Crystal record: Sc2Zn3Al (P63/mmc)

The starting structure is a guess, made by putting other elements into another crystal's structure, and relaxing or resizing it with learned potentials.

Method
Structure relaxed by r2SCAN in our DFT code. Also run on that structure: the hybrid HSE06 (our DFT code). Relaxed separately: PBEsol (our DFT code) and the machine-learned potential MACE-MPA-0.

Computing times, on virtual CPUs of a shared AMD EPYC server
Method | k-points | One run
r2SCAN (our DFT code) | 7×7×4 | 48 s on 1 CPU
r2SCAN (VASP) | 7×7×4 | not given
PBEsol (our DFT code) | 7×7×4 | 28 s on 1 CPU
MS-B86bl (VASP) | 7×7×4 | not given
r2SCAN (our DFT code, second run) | 7×7×4 | 35 s on 1 CPU
HSE06 (our DFT code) | 7×7×4 | 1.9 min on 6 CPUs
MACE-MPA-0 | n/a | under 1 s on 1 CPU
One run is the wall time to compute the 12-atom cell from scratch, at fixed geometry with those k-points, plus any analysis of its bands, orbitals and charges, which differs between methods.

HSE06 tends to make a metal's bands too wide and its moments too large, so a GGA is often nearer to measurement. The density of states is a broadened average over interpolated bands, and can be 20% or more from the value at the Fermi level itself.

Structure
The crystal is hexagonal, P63/mmc (No. 194), with a = 5.267 Å, c = 8.409 Å. Its sites are Al 2a (0, 0, 0); Sc 4f (1/3, 2/3, 0.062); Zn 6h (0.3466, 0.1733, 1/4).

Properties
Property | r2SCAN | HSE06 | PBEsol | MACE-MPA-0
Formation energy (eV/atom) | −0.448 | n/a | −0.415 | −0.389
Volume per atom (Å³) | 16.83 | n/a | 16.51 | 17.03
Bulk modulus (GPa) | n/a | n/a | 93 | 77
Density of states within 0.4 eV of E_F (states/eV per atom) | 0.70 | 0.56 | 0.78 | n/a
Shear modulus (GPa) | n/a | n/a | 62 | 47
Debye temperature from elasticity (K) | n/a | n/a | 445 | 389
Highest phonon at Γ (cm⁻¹) | n/a | n/a | 333 | 271

It has no band gap in r2SCAN, and the states at the Fermi level are mainly Sc d. It has none in HSE06 either.

Stability
At 0 K, PBEsol finds no imaginary vibration at the zone centre.